Relaxed structures from a DFT study of a free-standing 0.61 nm diameter [110] nanowire of NiAl (Pm-3m); 10 atoms per repeat

They can include metastable forms, forms that only their symmetry keeps from distorting, and reference structures, such as a clean host or a free molecule. Many lattices were held, and may come from another functional.

A wire (5 Al and 5 Ni atoms), relaxed in PBEsol:
10
Lattice="4.0469 0 0 0 16.4 0 0 -8.2 14.2028" pbc="T F F"
Al 2.023 3.712 5.008
Al 0 5.708 5.15
Ni 0 3.604 6.245
Ni 2.023 5.567 6.434
Ni 2.023 1.861 6.471
Al 0 1.787 7.773
Al 0 5.798 7.822
Al 2.023 3.581 7.932
Ni 2.023 5.505 9.046
Ni 0 3.876 9.132

A wire (5 Al and 5 Ni atoms), relaxed in r2SCAN:
10
Lattice="4.0469 0 0 0 16.4 0 0 -8.2 14.2028" pbc="T F F"
Al 2.023 3.697 5.035
Al 0 5.716 5.167
Ni 0 3.609 6.251
Ni 2.023 5.575 6.411
Ni 2.023 1.84 6.488
Al 0 1.784 7.774
Al 0 5.787 7.818
Al 2.023 3.6 7.907
Ni 2.023 5.521 9.043
Ni 0 3.871 9.122

A wire (5 Al and 5 Ni atoms, net moment 0.6 μB), relaxed in r2SCAN:
10
Lattice="4.0469 0 0 0 16.4 0 0 -8.2 14.2028" pbc="T F F"
Al 2.023 3.698 5.036
Al 0 5.714 5.163
Ni 0 3.607 6.25
Ni 2.023 5.572 6.42
Ni 2.023 1.839 6.486
Al 0 1.786 7.776
Al 0 5.793 7.813
Al 2.023 3.594 7.91
Ni 2.023 5.522 9.039
Ni 0 3.876 9.121
